Relaxed surfaces of MgZn2Se3 (Imm2)

Miller indices refer to the conventional cell with roughly a = 4.1 Å, b = 12.2 Å, c = 5.8 Å. A slab's termination, or an adsorbate's site, needn't be the most stable one. Unless it was free, the lattice is the bulk crystal's, which may come from another functional.

A (010) slab (3 Mg, 9 Se and 6 Zn atoms), relaxed in r2SCAN:
18
Lattice="4.0649 0 0 0 5.7702 0 0 0 30.7377" pbc="T T F"
Se 0 4.323 7.023
Zn 2.032 3.259 7.685
Mg 0 5.721 9.165
Se 2.032 1.484 9.298
Se 0 4.263 11.328
Zn 2.032 2.853 11.354
Se 2.032 1.361 13.286
Zn 0 5.73 13.295
Mg 2.032 2.864 15.369
Se 0 4.4 15.369
Zn 0 5.73 17.442
Se 2.032 1.361 17.452
Zn 2.032 2.853 19.384
Se 0 4.263 19.41
Se 2.032 1.484 21.439
Mg 0 5.721 21.573
Zn 2.032 3.259 23.053
Se 0 4.323 23.715

A (100) slab (6 Mg, 18 Se and 12 Zn atoms), relaxed in r2SCAN:
36
Lattice="5.7702 0 0 0 12.2234 0 0 0 24.4824" pbc="T T F"
Se 4.452 6.112 6.945
Se 4.272 2.135 7.029
Se 4.272 10.088 7.029
Mg 5.482 0 7.551
Zn 5.467 4.089 7.676
Zn 5.467 8.134 7.676
Mg 2.99 6.112 9.04
Zn 3.003 2.053 9.099
Zn 3.003 10.17 9.099
Se 1.632 0 9.187
Se 1.51 4.016 9.25
Se 1.51 8.207 9.25
Se 4.374 2.09 11.189
Se 4.504 6.112 11.153
Se 4.374 10.133 11.189
Mg 0.12 0 11.277
Zn 0.09 4.058 11.281
Zn 0.09 8.165 11.281
Zn 2.975 2.054 13.202
Mg 3.005 6.112 13.205
Zn 2.975 10.17 13.202
Se 1.619 0 13.33
Se 1.489 4.021 13.294
Se 1.489 8.202 13.294
Se 4.395 2.096 15.233
Se 4.395 10.128 15.233
Se 4.517 6.112 15.296
Mg 0.105 0 15.443
Zn 0.118 4.058 15.384
Zn 0.118 8.165 15.384
Zn 2.582 2.023 16.807
Zn 2.582 10.201 16.807
Mg 2.597 6.112 16.931
Se 1.567 0 17.537
Se 1.387 3.976 17.454
Se 1.387 8.247 17.454

A (132) slab (5 Mg, 15 Se and 10 Zn atoms), relaxed in r2SCAN with the first 6 atoms held:
30
Lattice="7.0574 0 0 0.0176 9.9695 0 0 0 22.6031" pbc="T T F"
Se 1.142 4.151 11.235
Se 5.945 0.828 11.295
Zn 5.9 3.295 11.307
Zn 1.161 6.618 11.284
Mg 3.536 9.938 11.3
Se 3.492 7.39 11.368
Se 5.935 0.623 7.101
Se 1.332 4.159 7.092
Se 3.557 7.457 7.055
Mg 6.205 3.05 7.639
Zn 1.522 6.446 7.725
Zn 3.824 9.725 7.71
Zn 7.03 0.001 9.185
Se 2.291 0.865 9.212
Zn 2.303 3.348 9.169
Mg 4.68 6.624 9.199
Se 4.654 4.073 9.327
Se 0.041 7.501 9.289
Se 4.741 4.154 13.315
Se 6.999 7.485 13.251
Se 2.297 0.755 13.399
Mg 2.309 3.311 13.43
Zn 4.689 6.633 13.42
Zn 7.024 9.947 13.381
Zn 6.199 3.052 14.873
Zn 3.892 9.683 14.875
Mg 1.439 6.461 15.002
Se 5.943 0.746 15.438
Se 3.711 7.404 15.516
Se 1.169 4.046 15.586
